Relaxed structures from a DFT study of F on S's site in Ge4Se3S (P-1)

They can include metastable forms and reference structures, such as a clean host or a free molecule. Learned potentials proposed many of the starting structures, and made any amorphous part.

A periodic cell (FGe72S17Se54, charge -1), relaxed in r2SCAN+rVV10:
144
Lattice="7.2487 8.5952 -10.8559 7.1351 8.7137 10.8612 10.3895 -8.62 10.8881" pbc="T T T"
S 5.492 6.424 -7.025
Se 7.82 9.309 -6.967
Ge 7.886 6.761 -6.709
Ge 10.344 9.741 -6.673
Ge 7.558 4.636 -4.073
Ge 13.425 4.638 -4.088
Ge 9.963 7.645 -4.054
Ge 12.269 10.47 -4.061
Se 9.075 10.755 -3.896
Se 10.085 5.052 -3.848
S 12.363 8.032 -3.78
F 7.165 7.555 -3.549
Ge 7.036 7.582 -1.682
Se 4.713 2.199 -1.648
Se 10.591 2.159 -1.634
Se 7.172 5.013 -1.579
Se 12.986 5.112 -1.608
Se 9.56 7.946 -1.558
Se 11.986 10.878 -1.568
Ge 8.065 1.823 -1.428
Ge 13.936 1.847 -1.428
Ge 2.194 1.89 -1.433
Ge 4.657 4.743 -1.372
Ge 10.478 4.708 -1.367
Ge 12.788 7.67 -1.43
Ge 9.426 10.513 -1.446
Ge 11.824 13.416 -1.416
Ge 11.929 1.042 1.361
Ge 17.859 1.037 1.419
Ge 6.054 1.051 1.362
Ge 8.489 3.924 1.428
Ge 14.354 3.953 1.385
Ge 10.856 6.845 1.359
Ge 16.752 6.803 1.396
Ge 15.639 12.595 1.373
Ge 13.282 9.712 1.453
Se 9.427 0.677 1.634
Se 15.333 0.679 1.645
Se 11.838 3.588 1.64
Se 8.346 6.469 1.626
Se 14.231 6.476 1.636
Se 3.553 0.684 1.665
Se 5.968 3.589 1.659
Se 17.742 3.565 1.711
Se 16.646 9.337 1.675
Se 10.762 9.378 1.676
Se 13.136 12.249 1.671
Se 15.558 15.127 1.67
S 4.129 -2.218 3.811
S 9.978 -2.212 3.822
S 3.061 3.57 3.796
S 8.94 3.553 3.794
S 14.789 3.586 3.765
Se 5.388 6.499 3.844
S 7.838 9.346 3.774
S 13.731 9.331 3.817
Se 6.478 0.714 3.858
Se 12.328 0.722 3.876
Se 11.274 6.492 3.86
Se 17.153 6.456 3.894
Se 16.057 12.247 3.868
Ge 14.819 1.223 4.047
Ge 6.516 -1.839 4.143
Ge 8.99 1.128 4.123
Ge 5.441 3.943 4.144
Ge 11.323 3.938 4.13
Ge 7.91 6.921 4.113
Ge 13.793 6.904 4.13
Ge 12.397 -1.835 4.207
Ge 17.19 3.891 4.221
Ge 19.675 6.867 4.159
Ge 10.208 9.733 4.15
Ge 16.111 9.699 4.159
Ge 12.678 12.707 4.181
Ge 15.962 1.187 6.533
Ge 14.192 -0.837 6.713
Ge 19.419 4.605 6.72
Ge 7.606 4.795 6.743
Ge 13.525 4.804 6.717
Ge 9.922 7.604 6.746
Ge 18.251 10.512 6.749
Ge 12.388 10.569 6.732
Ge 12.175 -3.911 6.766
Ge 8.569 -0.972 6.767
Ge 10.929 1.787 6.761
Ge 15.807 7.55 6.759
Se 8.698 -3.527 7.026
Se 14.685 -3.439 7.03
Se 7.647 2.255 6.998
Se 12.443 8.007 7.01
Se 18.327 7.96 7.033
S 10.938 -0.6 7.105
Se 13.546 2.237 7.103
S 15.88 5.126 7.054
S 21.8 5.135 7.106
S 9.989 5.178 7.068
S 14.765 10.9 7.067
S 20.635 10.921 7.076
Se 16.43 2.108 9.141
Se 9.218 -6.411 9.224
Se 11.632 -3.487 9.246
Se 8.078 -0.62 9.24
Se 13.923 -0.64 9.207
Se 10.581 2.269 9.243
Se 18.84 5.04 9.199
Se 12.964 5.132 9.202
Se 7.104 5.165 9.234
Se 15.36 7.996 9.245
Se 9.483 8.066 9.241
Se 21.233 8.017 9.261
Ge 16.326 4.619 9.416
Ge 10.437 4.813 9.427
Ge 9.134 -3.879 9.513
Ge 11.406 -0.958 9.484
Ge 8.04 1.923 9.488
Ge 18.725 7.574 9.522
Ge 6.98 7.7 9.502
Ge 12.86 7.658 9.51
Ge 13.996 1.863 9.675
Ge 15.369 -1.796 12.232
Ge 14.278 3.991 12.225
Ge 20.158 4.003 12.229
Ge 13.009 -4.7 12.312
Ge 11.917 1.069 12.324
Ge 17.789 1.099 12.275
Ge 16.71 6.842 12.317
Ge 10.838 6.863 12.312
Ge 22.603 6.828 12.355
Se 12.863 -2.158 12.51
Se 15.261 0.746 12.518
Se 11.771 3.613 12.497
Se 17.645 3.632 12.504
Se 14.177 6.526 12.515
Se 20.081 6.532 12.537
S 12.357 0.712 14.689
Se 14.685 3.651 14.727
Se 20.554 3.668 14.748
Ge 14.736 1.101 15.008
Ge 11.332 4.068 14.99
Ge 17.204 4.081 15.002
Ge 14.437 -1.049 17.635
Ge 16.909 1.972 17.606
Se 16.959 -0.585 17.89
S 19.29 2.357 17.951

A periodic cell (FGe32S7Se24, charge -1), relaxed in r2SCAN+rVV10:
64
Lattice="-11.7588 0.0165 -0.0215 3.5389 -2.9523 -10.8487 -3.7098 -11.5476 0.0072" pbc="T T T"
Ge -11.733 -13.405 -9.623
Ge -6.925 -7.629 -9.602
Ge -1.08 -7.642 -9.55
Ge -5.821 -13.434 -9.521
Ge -9.301 -10.53 -9.466
Ge -4.489 -4.818 -9.478
Ge -3.412 -10.557 -9.421
Ge 1.386 -4.791 -9.425
Se -7.012 -5.111 -9.252
Se -1.146 -5.117 -9.26
Se -8.32 -13.816 -9.236
Se -2.463 -13.808 -9.207
Se -5.93 -10.908 -9.196
Se -0.066 -10.891 -9.245
Se -9.446 -7.999 -9.234
Se -3.577 -8.019 -9.231
S -8.847 -10.889 -7.097
Se -6.521 -7.956 -7.051
S -9.926 -5.107 -7.066
S -4.066 -5.146 -7.079
Se -7.565 -2.191 -7.138
S -2.956 -10.908 -7.048
Se -0.642 -7.961 -7.045
Se -1.697 -2.242 -7.021
Ge -7.53 -4.728 -6.768
Ge -8.774 -13.31 -6.747
Ge -2.887 -13.338 -6.663
Ge -6.476 -10.487 -6.719
Ge -0.578 -10.498 -6.749
Ge -9.87 -7.526 -6.743
Ge -4.002 -7.546 -6.733
Ge -1.666 -4.785 -6.742
Ge -12.534 -12.579 -4.366
Ge -5.51 -3.915 -4.19
F -8.364 -2.794 -4.222
Ge -3.109 -1.151 -4.17
Ge -4.371 -9.734 -4.147
Ge -10.205 -9.616 -4.144
Ge -2.062 -6.893 -4.12
Ge -7.996 -6.833 -4.028
Se -10.079 -12.119 -3.901
Se -4.309 -12.273 -3.846
S -7.839 -9.264 -3.817
S -1.987 -9.32 -3.809
Se -11.309 -6.499 -3.774
Se -5.467 -6.46 -3.844
S -3.09 -3.559 -3.825
Ge -10.758 -4.027 -3.727
Se -6.246 -3.584 -1.793
Se -9.411 -0.75 -1.791
Se -4.912 -9.335 -1.651
Se -3.578 -0.705 -1.664
Se -10.771 -9.412 -1.637
Se -2.558 -6.417 -1.636
Ge -8.944 -4.021 -1.634
Ge -13.29 -9.775 -1.474
Ge -7.423 -9.709 -1.451
Se -8.418 -6.491 -1.534
Ge -2.774 -3.868 -1.465
Se -12.002 -3.561 -1.545
Ge -6.121 -1.094 -1.407
Ge -0.161 -1.05 -1.353
Ge -10.911 -6.923 -1.29
Ge -5.044 -6.8 -1.35

A periodic cell (FGe72S17Se54, charge -1), relaxed in r2SCAN+rVV10:
144
Lattice="7.2487 8.5952 -10.8559 7.1351 8.7137 10.8612 10.3895 -8.62 10.8881" pbc="T T T"
Se 7.876 9.338 -7.103
S 5.519 6.405 -7.022
Ge 7.909 6.795 -6.732
Ge 9.947 7.607 -4.152
Ge 13.403 4.625 -4.083
Ge 12.345 10.39 -4.106
Ge 7.476 4.651 -3.98
Se 4.213 5.004 -3.757
Se 10.019 5.047 -3.827
S 12.371 7.967 -3.797
Se 9.216 7.949 -1.755
Se 4.7 2.061 -1.603
Se 10.55 2.183 -1.602
Se 12.961 5.078 -1.603
Se 11.877 10.812 -1.618
Se 7.092 4.976 -1.494
Ge 6.578 7.474 -1.529
Ge 2.163 1.816 -1.416
Ge 8.03 1.811 -1.409
Ge 13.914 1.835 -1.39
Ge 12.767 7.626 -1.442
Ge 9.307 10.451 -1.413
Ge 11.766 13.356 -1.409
Ge 4.586 4.569 -1.283
Ge 10.445 4.727 -1.337
Ge 17.809 1.072 1.308
Ge 6.091 1.043 1.374
Ge 11.965 1.038 1.403
Ge 10.844 6.824 1.358
Ge 16.731 6.837 1.375
Ge 15.652 12.596 1.379
Ge 8.504 3.92 1.456
Ge 14.387 3.904 1.48
Ge 13.284 9.687 1.453
Se 3.58 0.682 1.633
Se 17.717 3.601 1.65
Se 10.755 9.361 1.638
Se 15.576 15.137 1.648
Se 9.454 0.664 1.668
Se 15.317 0.674 1.679
Se 5.982 3.57 1.678
Se 11.864 3.576 1.678
Se 14.222 6.449 1.661
Se 8.341 6.459 1.65
Se 16.637 9.372 1.668
Se 13.138 12.231 1.661
S 4.14 -2.212 3.816
S 10.035 -2.241 3.848
S 8.941 3.541 3.83
S 14.83 3.547 3.849
S 3.061 3.583 3.788
Se 5.39 6.5 3.841
S 7.844 9.32 3.795
S 13.719 9.324 3.822
Se 6.481 0.701 3.878
Se 12.374 0.692 3.902
Se 11.262 6.48 3.865
Se 17.145 6.502 3.877
Se 10.174 12.258 3.87
Se 16.044 12.273 3.88
Ge 3.132 1.155 4.117
Ge 17.208 3.952 4.143
Ge 7.901 6.898 4.14
Ge 10.222 9.698 4.13
Ge 18.575 12.675 4.15
Ge 12.432 -1.866 4.191
Ge 6.528 -1.847 4.162
Ge 9.007 1.115 4.157
Ge 14.911 1.109 4.21
Ge 11.325 3.927 4.162
Ge 5.437 3.962 4.155
Ge 13.787 6.894 4.15
Ge 16.101 9.715 4.157
Ge 12.701 12.69 4.154
Ge 17.027 1.889 6.535
F 17.502 0.107 6.662
Ge 7.578 4.754 6.747
Ge 9.899 7.552 6.743
Ge 12.083 -3.957 6.805
Ge 8.621 -1.007 6.754
Ge 10.981 1.794 6.763
Ge 13.458 4.715 6.752
Ge 19.38 4.863 6.772
Ge 15.766 7.547 6.772
Ge 12.352 10.514 6.76
Ge 18.219 10.547 6.775
Se 8.682 -3.565 7.032
Se 7.633 2.2 7.024
Se 13.503 2.167 7.031
Se 19.486 2.357 6.979
Se 12.423 7.955 7.024
Se 18.287 7.997 7.047
S 11.003 -0.634 7.082
S 9.963 5.132 7.079
S 15.846 5.122 7.077
S 21.756 5.175 7.111
S 14.729 10.914 7.083
S 20.606 10.915 7.103
Ge 15.191 -1.116 7.253
Se 16.467 2.131 9.118
Se 9.191 -6.436 9.244
Se 8.055 -0.657 9.239
Se 7.046 5.096 9.239
Se 12.93 5.08 9.244
Se 9.45 7.998 9.241
Se 11.579 -3.519 9.279
Se 10.542 2.225 9.261
Se 18.812 5.115 9.262
Se 15.344 7.98 9.264
Se 21.203 8.011 9.284
Ge 11.351 -0.974 9.449
Se 13.869 -0.671 9.389
Ge 16.297 4.672 9.434
Ge 9.08 -3.903 9.533
Ge 8.017 1.875 9.526
Ge 13.951 1.859 9.526
Ge 10.405 4.766 9.452
Ge 6.945 7.629 9.535
Ge 12.832 7.609 9.526
Ge 18.688 7.646 9.55
Ge 15.379 -1.769 12.161
Ge 14.297 3.981 12.241
Ge 13.001 -4.667 12.311
Ge 17.813 1.047 12.284
Ge 11.922 1.088 12.319
Ge 20.164 3.984 12.252
Ge 16.744 6.835 12.343
Ge 10.857 6.855 12.305
Ge 22.607 6.848 12.355
Se 12.843 -2.136 12.516
Se 15.29 0.748 12.526
Se 11.777 3.631 12.516
Se 17.652 3.607 12.508
Se 14.211 6.516 12.536
Se 20.081 6.519 12.551
S 12.368 0.727 14.683
Se 14.695 3.634 14.745
Ge 12.431 -1.698 15.002
Ge 14.759 1.08 15.013
Ge 17.224 4.043 15.005
Ge 14.424 -1.009 17.646
Ge 16.884 1.928 17.623
Se 16.941 -0.623 17.923
S 19.257 2.315 17.969

A periodic cell (FGe32S7Se24, atomic moments summing to 0.5 μB), relaxed in r2SCAN+rVV10:
64
Lattice="-11.7588 0.0165 -0.0215 3.5389 -2.9523 -10.8487 -3.7098 -11.5476 0.0072" pbc="T T T"
Ge -11.755 -13.42 -9.561
Ge -5.875 -13.425 -9.529
Ge -6.969 -7.662 -9.514
Ge -1.052 -7.651 -9.502
Ge -9.33 -10.571 -9.429
Ge -3.427 -10.569 -9.43
Ge -4.515 -4.783 -9.435
Ge 1.364 -4.798 -9.414
Se -8.374 -13.808 -9.231
Se -2.49 -13.815 -9.238
Se -5.953 -10.896 -9.208
Se -0.076 -10.928 -9.177
Se -9.455 -8.031 -9.205
Se -3.565 -8.023 -9.241
Se -7.037 -5.13 -9.219
Se -1.159 -5.124 -9.207
S -8.873 -10.933 -7.056
S -9.93 -5.123 -7.055
S -4.047 -5.139 -7.056
S -3.006 -10.912 -7.049
Se -6.535 -7.989 -7.01
Se -0.666 -7.97 -6.99
Se -7.626 -2.223 -7.045
Se -1.743 -2.209 -7.028
Ge -8.815 -13.343 -6.715
Ge -2.93 -13.33 -6.731
Ge -12.399 -10.536 -6.65
Ge -6.491 -10.54 -6.714
Ge -4.013 -7.554 -6.724
Ge -9.913 -7.537 -6.703
Ge -7.551 -4.751 -6.741
Ge -1.658 -4.754 -6.711
Ge -12.713 -12.623 -4.295
Ge -10.23 -9.733 -4.154
Ge -5.428 -4.019 -4.207
Ge -3.124 -1.175 -4.165
Ge -4.365 -9.731 -4.135
Ge -7.88 -6.955 -4.145
Ge -2.018 -6.901 -4.112
Ge -11.026 -3.929 -3.986
Se -10.219 -12.261 -3.893
Se -4.328 -12.281 -3.84
S -7.839 -9.353 -3.814
S -1.982 -9.315 -3.786
Se -11.244 -6.487 -3.81
Se -5.359 -6.545 -3.844
S -3.05 -3.596 -3.82
F -9.181 -4.021 -3.24
Se -9.455 -0.682 -1.774
Se -10.77 -9.385 -1.658
Se -6.018 -3.607 -1.724
Se -3.602 -0.719 -1.672
Se -4.89 -9.375 -1.646
Se -8.296 -6.571 -1.601
Se -2.448 -6.461 -1.607
Se -11.856 -3.562 -1.611
Ge -13.298 -9.704 -1.437
Ge -7.414 -9.736 -1.428
Ge -2.63 -3.931 -1.431
Ge -6.116 -1.08 -1.394
Ge -10.824 -6.88 -1.314
Ge -4.946 -6.849 -1.315
Ge -0.169 -1.04 -1.338
Ge -8.454 -4.106 -1.236

A periodic cell (FGe32S7Se24, charge +1), relaxed in HSE06:
64
Lattice="-11.7588 0.0165 -0.0215 3.5389 -2.9523 -10.8487 -3.7098 -11.5476 0.0072" pbc="T T T"
Ge -5.893 -13.426 -9.567
Ge -1.008 -7.622 -9.559
Ge -11.763 -13.417 -9.539
Ge -3.445 -10.634 -9.494
Ge -6.949 -7.653 -9.475
Ge -9.297 -10.58 -9.449
Ge -4.544 -4.771 -9.411
Ge 1.333 -4.784 -9.446
Se -8.389 -13.802 -9.24
Se -2.506 -13.804 -9.234
Se -5.972 -10.896 -9.245
Se -0.067 -10.904 -9.225
Se -3.512 -8.067 -9.222
Se -9.42 -8.04 -9.233
Se -7.056 -5.13 -9.245
Se -1.184 -5.111 -9.213
S -8.858 -10.94 -7.082
S -2.994 -10.888 -7.13
Se -0.661 -7.991 -7.057
S -9.95 -5.128 -7.102
Se -1.782 -2.196 -7.063
Se -6.558 -7.982 -6.985
S -4.103 -5.097 -7.042
Se -7.659 -2.219 -7.038
Ge -2.975 -13.292 -6.765
Ge -0.609 -10.528 -6.759
Ge -7.577 -4.754 -6.781
Ge -8.841 -13.342 -6.726
Ge -6.473 -10.559 -6.746
Ge -9.911 -7.529 -6.736
Ge -1.704 -4.727 -6.729
Ge -4.093 -7.46 -6.565
Ge -12.836 -12.653 -4.183
Ge -10.235 -9.779 -4.17
Ge -7.868 -6.981 -4.205
Ge -3.136 -1.169 -4.165
Ge -4.343 -9.724 -4.114
Ge -1.986 -6.939 -4.121
Ge -5.392 -4.007 -4.138
Ge 0.335 -3.854 -4.128
Se -5.333 -6.555 -3.896
Se -11.231 -6.416 -3.869
F -9.505 -3.092 -3.904
Se -10.263 -12.332 -3.85
Se -4.33 -12.272 -3.843
S -7.844 -9.372 -3.817
S -1.958 -9.36 -3.787
S -3.012 -3.582 -3.811
Se -10.757 -9.363 -1.693
Se -8.291 -6.535 -1.655
Se -11.805 -3.558 -1.674
Se -9.459 -0.7 -1.699
Se -3.583 -0.699 -1.682
Se -4.875 -9.385 -1.644
Se -2.419 -6.48 -1.638
Se -5.856 -3.64 -1.616
Ge -13.263 -9.713 -1.438
Ge -7.412 -9.71 -1.438
Ge -4.917 -6.864 -1.366
Ge -10.804 -6.83 -1.374
Ge -2.575 -3.948 -1.42
Ge -6.072 -1.109 -1.365
Ge -0.19 -1.051 -1.344
Ge -8.139 -4.231 -0.636

A periodic cell (FGe32S7Se24, net moment 1 μB), relaxed in HSE06:
64
Lattice="-11.7588 0.0165 -0.0215 3.5389 -2.9523 -10.8487 -3.7098 -11.5476 0.0072" pbc="T T T"
Ge -5.883 -13.374 -9.591
Ge -11.693 -13.405 -9.489
Ge -3.456 -10.495 -9.508
Ge -6.941 -7.651 -9.52
Ge -1.068 -7.624 -9.503
Ge -4.503 -4.762 -9.483
Ge -9.297 -10.541 -9.439
Ge 1.384 -4.809 -9.389
Se -7.027 -5.111 -9.268
Se -8.369 -13.779 -9.249
Se -2.448 -13.804 -9.201
Se -5.968 -10.851 -9.244
Se -0.048 -10.895 -9.175
Se -9.435 -8.013 -9.208
Se -3.572 -7.98 -9.207
Se -1.135 -5.102 -9.169
S -8.835 -10.912 -7.071
S -3.005 -10.872 -7.128
S -9.911 -5.119 -7.062
S -4.089 -5.092 -7.094
Se -1.772 -2.144 -7.086
Se -6.528 -7.955 -7.022
Se -0.637 -7.985 -7.005
Se -7.604 -2.212 -7.01
Ge -3.019 -13.225 -6.831
Ge -7.519 -4.759 -6.781
Ge -8.804 -13.318 -6.748
Ge -12.36 -10.508 -6.718
Ge -6.447 -10.512 -6.732
Ge -9.877 -7.533 -6.707
Ge -4.017 -7.5 -6.71
Ge -1.729 -4.679 -6.705
Ge -9.987 -1.71 -4.273
Ge -10.072 -9.866 -4.177
Ge -7.229 -12.624 -4.081
Ge -4.251 -9.689 -4.116
Ge -7.867 -6.963 -4.113
Ge -1.99 -6.887 -4.125
Ge -5.557 -3.952 -4.051
Ge 0.081 -3.865 -4.064
Se -11.238 -6.352 -3.857
Se -9.939 -12.363 -3.839
Se -4.236 -12.226 -3.791
S -7.727 -9.361 -3.795
S -1.902 -9.285 -3.792
Se -5.366 -6.504 -3.839
S -3.197 -3.475 -3.801
F -8.436 -3.888 -3.396
Se -9.345 -0.758 -1.773
Se -10.693 -9.381 -1.711
Se -4.8 -9.343 -1.625
Se -8.295 -6.531 -1.611
Se -2.463 -6.375 -1.644
Se -11.915 -3.537 -1.638
Se -3.434 -0.671 -1.564
Ge -13.193 -9.779 -1.473
Ge -8.421 -3.967 -1.546
Se -5.89 -3.614 -1.539
Ge -7.315 -9.674 -1.42
Ge -10.796 -6.855 -1.363
Ge -2.706 -3.844 -1.429
Ge -4.937 -6.821 -1.348
Ge -5.963 -1.057 -1.339
Ge -0.053 -1.021 -1.267

A periodic cell (FGe32S7Se24, charge -1), relaxed in HSE06:
64
Lattice="-11.7588 0.0165 -0.0215 3.5389 -2.9523 -10.8487 -3.7098 -11.5476 0.0072" pbc="T T T"
Ge -5.86 -13.398 -9.556
Ge -11.687 -13.417 -9.494
Ge -3.443 -10.493 -9.5
Ge -6.961 -7.652 -9.54
Ge -1.073 -7.608 -9.509
Ge -4.523 -4.776 -9.472
Ge -9.302 -10.552 -9.444
Ge 1.362 -4.808 -9.395
Se -7.05 -5.118 -9.262
Se -8.358 -13.791 -9.245
Se -2.442 -13.801 -9.183
Se -5.949 -10.868 -9.233
Se -0.044 -10.914 -9.151
Se -9.446 -8.026 -9.207
Se -3.576 -7.984 -9.195
Se -1.152 -5.094 -9.176
S -8.821 -10.928 -7.074
S -2.994 -10.865 -7.113
S -9.928 -5.122 -7.064
S -4.151 -5.092 -7.088
Se -1.77 -2.158 -7.051
Se -6.536 -7.975 -7.039
Se -0.637 -7.989 -7.005
Se -7.59 -2.228 -7.012
Ge -2.994 -13.213 -6.79
Ge -7.525 -4.775 -6.774
Ge -8.787 -13.336 -6.748
Ge -12.364 -10.526 -6.668
Ge -6.44 -10.524 -6.727
Ge -9.894 -7.527 -6.691
Ge -4.039 -7.488 -6.7
Ge -1.752 -4.687 -6.658
Ge -9.923 -1.71 -4.321
Ge -10.077 -9.865 -4.153
Ge -7.239 -12.625 -4.07
Ge -4.222 -9.698 -4.145
Ge -7.873 -6.956 -4.103
Ge -1.902 -6.87 -4.125
Ge 0.049 -3.728 -4.14
Ge -5.589 -3.934 -4.03
Se -11.179 -6.341 -3.867
Se -9.936 -12.365 -3.827
Se -4.22 -12.226 -3.822
S -7.728 -9.357 -3.786
S -1.873 -9.292 -3.8
Se -5.37 -6.489 -3.838
S -3.247 -3.468 -3.775
F -8.367 -3.912 -3.48
Se -10.68 -9.399 -1.695
Se -11.953 -3.506 -1.678
Se -9.356 -0.782 -1.731
Se -4.783 -9.342 -1.648
Se -8.296 -6.521 -1.609
Se -2.443 -6.365 -1.647
Ge -8.476 -3.946 -1.634
Se -3.437 -0.668 -1.551
Ge -13.184 -9.809 -1.478
Se -5.948 -3.606 -1.521
Ge -7.298 -9.672 -1.418
Ge -10.797 -6.858 -1.407
Ge -4.911 -6.821 -1.361
Ge -2.704 -3.831 -1.412
Ge -5.977 -1.054 -1.322
Ge -0.077 -1.011 -1.294

A periodic cell (FGe32S7Se24, charge +1), relaxed in DD-RSH-CAM:
64
Lattice="-11.7588 0.0165 -0.0215 3.5389 -2.9523 -10.8487 -3.7098 -11.5476 0.0072" pbc="T T T"
Ge -5.901 -13.425 -9.575
Ge -1.01 -7.624 -9.572
Ge -11.768 -13.419 -9.548
Ge -9.292 -10.585 -9.455
Ge -3.44 -10.634 -9.501
Ge -6.953 -7.651 -9.483
Ge -4.537 -4.774 -9.416
Ge 1.341 -4.785 -9.445
Se -7.053 -5.125 -9.252
Se -8.4 -13.806 -9.24
Se -2.515 -13.802 -9.238
Se -5.97 -10.89 -9.246
Se -0.065 -10.904 -9.227
Se -3.516 -8.065 -9.217
Se -9.427 -8.042 -9.232
Se -1.18 -5.109 -9.213
S -8.864 -10.934 -7.075
S -3.001 -10.893 -7.127
Se -0.662 -7.987 -7.057
S -9.956 -5.13 -7.091
Se -1.778 -2.191 -7.062
Se -6.56 -7.979 -6.985
S -4.108 -5.1 -7.038
Se -7.654 -2.217 -7.036
Ge -2.97 -13.295 -6.754
Ge -0.616 -10.528 -6.752
Ge -7.581 -4.757 -6.779
Ge -8.833 -13.337 -6.712
Ge -6.478 -10.559 -6.735
Ge -9.91 -7.531 -6.721
Ge -1.709 -4.726 -6.721
Ge -4.089 -7.464 -6.553
Ge -12.836 -12.662 -4.193
Ge -10.237 -9.78 -4.176
Ge -7.867 -6.978 -4.216
Ge -5.397 -4.003 -4.153
Ge -3.132 -1.174 -4.171
Ge -4.342 -9.725 -4.125
Ge -1.98 -6.944 -4.133
Ge 0.346 -3.851 -4.14
Se -10.259 -12.339 -3.852
Se -5.329 -6.552 -3.892
Se -11.222 -6.417 -3.872
F -9.522 -3.08 -3.913
Se -4.323 -12.272 -3.844
S -7.846 -9.372 -3.821
S -1.956 -9.364 -3.795
S -3.015 -3.588 -3.818
Se -10.755 -9.362 -1.687
Se -8.292 -6.532 -1.657
Se -11.795 -3.56 -1.669
Se -9.458 -0.71 -1.696
Se -3.578 -0.692 -1.68
Se -4.872 -9.389 -1.642
Se -2.422 -6.48 -1.643
Se -5.853 -3.642 -1.615
Ge -13.264 -9.718 -1.439
Ge -7.413 -9.701 -1.434
Ge -4.92 -6.866 -1.353
Ge -10.806 -6.826 -1.364
Ge -2.57 -3.942 -1.42
Ge -6.068 -1.106 -1.357
Ge -0.192 -1.053 -1.332
Ge -8.141 -4.226 -0.629

A periodic cell (FGe32S7Se24, net moment 1 μB), relaxed in DD-RSH-CAM:
64
Lattice="-11.7588 0.0165 -0.0215 3.5389 -2.9523 -10.8487 -3.7098 -11.5476 0.0072" pbc="T T T"
Ge -5.882 -13.373 -9.603
Ge -11.689 -13.406 -9.499
Ge -3.454 -10.498 -9.513
Ge -6.94 -7.652 -9.529
Ge -1.069 -7.624 -9.513
Ge -4.499 -4.765 -9.483
Ge -9.295 -10.543 -9.44
Ge 1.387 -4.813 -9.39
Se -7.028 -5.109 -9.272
Se -8.37 -13.778 -9.249
Se -2.446 -13.804 -9.206
Se -0.047 -10.894 -9.175
Se -5.97 -10.847 -9.246
Se -9.435 -8.012 -9.207
Se -3.575 -7.982 -9.206
Se -1.135 -5.1 -9.166
S -8.834 -10.911 -7.063
S -3.004 -10.867 -7.124
S -9.91 -5.118 -7.056
S -4.091 -5.089 -7.085
Se -1.776 -2.141 -7.085
Se -6.533 -7.954 -7.02
Se -0.64 -7.984 -7.003
Se -7.612 -2.212 -7.006
Ge -3.019 -13.22 -6.831
Ge -7.517 -4.761 -6.771
Ge -8.806 -13.317 -6.738
Ge -12.359 -10.51 -6.705
Ge -6.444 -10.515 -6.719
Ge -9.877 -7.532 -6.693
Ge -4.017 -7.498 -6.698
Ge -1.731 -4.676 -6.691
Ge -9.975 -1.713 -4.282
Ge -10.077 -9.867 -4.191
Ge -7.231 -12.623 -4.089
Ge -4.254 -9.692 -4.125
Ge -7.868 -6.958 -4.126
Ge -1.989 -6.886 -4.137
Ge -5.559 -3.948 -4.061
Ge 0.082 -3.868 -4.075
Se -11.231 -6.356 -3.86
Se -9.949 -12.369 -3.839
Se -4.238 -12.234 -3.793
S -7.73 -9.36 -3.803
S -1.904 -9.285 -3.798
Se -5.361 -6.504 -3.844
S -3.197 -3.475 -3.808
F -8.43 -3.892 -3.389
Se -9.337 -0.763 -1.766
Se -10.693 -9.38 -1.713
Se -4.802 -9.346 -1.622
Se -8.294 -6.529 -1.612
Se -2.46 -6.374 -1.645
Ge -8.424 -3.965 -1.554
Se -11.915 -3.541 -1.639
Se -3.43 -0.671 -1.56
Ge -13.195 -9.778 -1.471
Se -5.892 -3.616 -1.538
Ge -7.32 -9.671 -1.42
Ge -10.797 -6.851 -1.352
Ge -2.707 -3.839 -1.429
Ge -4.936 -6.82 -1.34
Ge -5.961 -1.055 -1.329
Ge -0.05 -1.025 -1.257

A periodic cell (FGe32S7Se24, charge -1), relaxed in DD-RSH-CAM:
64
Lattice="-11.7588 0.0165 -0.0215 3.5389 -2.9523 -10.8487 -3.7098 -11.5476 0.0072" pbc="T T T"
Ge -5.861 -13.398 -9.568
Ge -6.96 -7.654 -9.55
Ge -11.684 -13.42 -9.502
Ge -3.442 -10.491 -9.505
Ge -1.073 -7.607 -9.518
Ge -4.52 -4.775 -9.471
Ge -9.3 -10.555 -9.445
Ge 1.364 -4.81 -9.394
Se -7.051 -5.118 -9.265
Se -8.361 -13.786 -9.249
Se -2.441 -13.799 -9.187
Se -5.952 -10.866 -9.237
Se -9.446 -8.026 -9.207
Se -3.579 -7.979 -9.195
Se -1.154 -5.092 -9.177
Se -0.045 -10.916 -9.15
S -8.819 -10.929 -7.068
S -2.992 -10.863 -7.111
S -9.926 -5.121 -7.058
S -4.154 -5.091 -7.08
Se -1.772 -2.153 -7.052
Se -6.54 -7.974 -7.038
Se -0.64 -7.989 -7.003
Se -7.596 -2.226 -7.006
Ge -2.993 -13.209 -6.788
Ge -7.522 -4.776 -6.763
Ge -8.787 -13.337 -6.739
Ge -12.363 -10.53 -6.653
Ge -6.437 -10.526 -6.716
Ge -9.894 -7.527 -6.679
Ge -4.04 -7.489 -6.687
Ge -1.754 -4.684 -6.645
Ge -9.904 -1.702 -4.327
Ge -10.082 -9.864 -4.168
Ge -4.224 -9.703 -4.156
Ge -7.241 -12.625 -4.081
Ge -7.877 -6.952 -4.118
Ge -1.905 -6.871 -4.138
Ge 0.054 -3.74 -4.142
Ge -5.593 -3.93 -4.039
Se -11.176 -6.343 -3.87
Se -9.945 -12.369 -3.824
Se -4.219 -12.237 -3.825
S -7.732 -9.356 -3.794
S -1.875 -9.292 -3.806
Se -5.367 -6.49 -3.842
S -3.246 -3.468 -3.783
F -8.365 -3.912 -3.474
Se -10.68 -9.398 -1.696
Se -11.949 -3.512 -1.675
Se -9.346 -0.783 -1.726
Se -4.784 -9.345 -1.647
Se -8.296 -6.517 -1.612
Se -2.44 -6.366 -1.648
Ge -8.481 -3.942 -1.642
Se -3.432 -0.67 -1.55
Ge -13.187 -9.805 -1.477
Se -5.952 -3.609 -1.52
Ge -7.303 -9.67 -1.417
Ge -10.798 -6.856 -1.396
Ge -4.91 -6.821 -1.353
Ge -2.706 -3.828 -1.412
Ge -5.975 -1.053 -1.309
Ge -0.072 -1.015 -1.284
